Relaxed structures: P6/mmm YCu5(0001) on R-3m PdCoO2(0001)

1 cell of YCu5(0001) on 3 of PdCoO2(0001), with [2-1-10] along [10-10]; the film is strained by −2.3% and −2.3% in the plane and +2.0% along its normal. The learned potential PET-MAD placed the film on the substrate, for up to three pairs of terminations. DFT then relaxed up to 6 Å on each side of the interface, with the rest of the substrate held and the rest of the film rigid, and the same atoms of each slab alone.

The interface (6 Co, 15 Cu, 12 O, 6 Pd and 3 Y atoms), relaxed in r2SCAN+rVV10:
42
Lattice="0 4.8792 0 -4.2255 -2.4396 0 0 0 35.84" pbc="T T F"
O -2.816 -1.619 6.933
O -4.225 0.821 6.933
O -1.407 0.821 6.933
Co -1.409 -0.806 7.799
Co -2.817 1.634 7.799
Co 0 1.634 7.799
O -4.224 -2.432 8.786
O -2.816 0.007 8.786
O -1.407 2.447 8.786
Pd -4.223 -2.437 10.749
Pd -2.814 0.003 10.749
Pd -1.406 2.442 10.749
O -4.224 -2.436 12.741
O -2.814 0 12.741
O -1.409 2.44 12.741
Co -2.816 -1.624 13.703
Co -4.224 0.815 13.698
Co -1.408 0.814 13.703
O -4.225 -0.801 14.656
O -2.825 1.623 14.656
O -1.397 4.062 14.655
Pd -4.221 -0.88 16.793
Pd -1.465 -0.779 16.795
Pd -2.756 1.659 16.793
Cu -1.406 0.814 18.812
Cu -2.814 3.254 18.812
Y -4.221 0.813 19.007
Cu -4.224 -1.638 20.887
Cu -2.122 -0.4 20.885
Cu -2.1 2.04 20.887
Cu -2.816 -1.619 22.915
Cu -1.413 0.811 22.915
Y -0.002 3.256 22.98
Cu -2.116 -0.403 24.964
Cu 0 0.814 24.963
Cu -2.113 2.035 24.962
Cu -2.814 -1.623 26.977
Cu -1.407 0.819 26.977
Y -4.224 0.817 27.073
Cu -2.12 -0.401 28.966
Cu -0.003 0.81 28.966
Cu -2.115 2.036 28.966

The strained slab of P6/mmm YCu5(0001) alone (15 Cu and 3 Y atoms), relaxed in r2SCAN+rVV10:
18
Lattice="0 4.8792 0 -4.2255 -2.4396 0 0 0 24" pbc="T T F"
Y -4.223 0.813 7.004
Cu -1.399 0.827 6.957
Cu -2.822 3.239 6.957
Cu -4.223 -1.626 8.989
Cu -2.11 -0.407 8.978
Cu -2.111 2.032 8.99
Cu -2.812 -1.622 11.028
Y -4.223 0.813 10.952
Cu -1.408 0.809 11.027
Cu -4.222 -1.629 13.048
Cu -2.112 -0.406 13.049
Cu -2.109 2.032 13.047
Cu -1.403 0.816 15.062
Cu -2.811 3.253 15.062
Y -4.22 0.814 15.158
Cu -4.224 -1.632 17.051
Cu -2.116 -0.404 17.051
Cu -2.111 2.033 17.051

The interface (6 Co, 15 Cu, 12 O, 6 Pd and 3 Y atoms), relaxed in r2SCAN+rVV10:
42
Lattice="0 4.8792 0 -4.2255 -2.4396 0 0 0 35.84" pbc="T T F"
O -2.816 -1.619 6.933
O -4.225 0.821 6.933
O -1.407 0.821 6.933
Co -1.409 -0.806 7.799
Co -2.817 1.634 7.799
Co 0 1.634 7.799
O -4.224 -2.432 8.786
O -2.816 0.007 8.786
O -1.407 2.447 8.786
Pd -4.223 -2.437 10.749
Pd -2.814 0.003 10.749
Pd -1.406 2.442 10.749
O -2.815 0.002 12.74
O -4.222 2.44 12.74
O -1.407 2.44 12.74
Co -4.21 0.822 13.705
Co -1.419 0.822 13.705
Co -2.815 3.238 13.705
O -4.224 -0.814 14.645
O -1.406 -0.811 14.645
O -2.814 1.627 14.674
Pd -1.41 -0.813 16.701
Pd -0.003 1.623 16.701
Pd -2.82 1.625 17.467
Cu -2.819 -0.812 18.788
Cu -0.703 0.403 18.788
Cu -0.709 2.842 18.788
Y -2.818 1.624 20.506
Cu -1.408 -0.812 20.825
Cu -0.004 1.62 20.825
Cu -2.818 -0.816 22.819
Cu -0.705 0.404 22.822
Cu -0.705 2.843 22.819
Y -2.818 1.623 24.849
Cu 0 1.623 24.848
Cu -1.409 4.062 24.847
Cu -2.818 -0.815 26.886
Cu -0.705 0.403 26.885
Cu -0.705 2.842 26.886
Y -2.823 1.622 28.805
Cu -0.004 1.622 28.929
Cu -1.411 4.062 28.931

The strained slab of P6/mmm YCu5(0001) alone (15 Cu and 3 Y atoms), relaxed in r2SCAN+rVV10:
18
Lattice="0 4.8792 0 -4.2255 -2.4396 0 0 0 24" pbc="T T F"
Cu -2.817 -0.828 6.949
Cu -0.707 0.401 6.951
Cu -0.701 2.841 6.951
Y -2.821 1.62 8.832
Cu -0.001 1.619 8.942
Cu -1.41 4.062 8.94
Cu -2.816 -0.823 10.952
Cu -0.704 0.399 10.952
Cu -0.702 2.838 10.95
Cu -4.225 -0.819 12.968
Y -2.817 1.62 12.969
Cu -1.408 4.059 12.967
Cu -2.817 -0.818 15.006
Cu -0.705 0.4 15.005
Cu -0.704 2.839 15.006
Y -2.822 1.619 16.925
Cu -0.003 1.619 17.049
Cu -1.41 4.06 17.051

The interface (6 Co, 15 Cu, 12 O, 6 Pd and 3 Y atoms), relaxed in r2SCAN+rVV10:
42
Lattice="0 4.8792 0 -4.2255 -2.4396 0 0 0 35.84" pbc="T T F"
Pd -4.216 -2.426 7.099
Pd -2.807 0.014 7.099
Pd -1.399 2.454 7.099
O -2.819 0.003 9.163
O -0.002 0.003 9.163
O -1.411 2.442 9.163
Co -2.82 -1.624 10.102
Co -1.411 0.815 10.102
Co -0.003 3.255 10.102
O -1.411 -0.811 11.057
O -2.82 1.629 11.057
O -0.002 1.629 11.057
Pd -1.421 -0.817 13.045
Pd -2.813 1.623 13.045
Pd -0.004 1.637 13.045
O -1.431 -0.821 15.052
O -2.806 1.618 15.052
O -0.006 1.646 15.052
Co -2.823 0.002 16.004
Co -0.005 0.001 15.959
Co -1.415 2.441 16.004
O -2.85 -1.64 17.062
O -1.385 0.797 17.062
O -0.007 3.286 17.064
Cu -2.812 0.009 18.723
Cu -1.406 2.448 18.723
Y -4.225 -2.431 18.791
Cu -2.108 -1.213 20.75
Cu -4.22 0.007 20.749
Cu -2.111 1.229 20.745
Cu -2.81 0.012 22.796
Cu -1.406 2.443 22.796
Y -4.222 -2.432 22.875
Cu -2.105 -1.214 24.861
Cu -4.218 0.005 24.863
Cu -2.107 1.228 24.864
Cu -2.806 0.007 26.877
Cu -1.399 2.449 26.876
Y -4.216 -2.432 26.973
Cu -2.107 -1.213 28.866
Cu -4.22 0.001 28.865
Cu -2.112 1.229 28.866
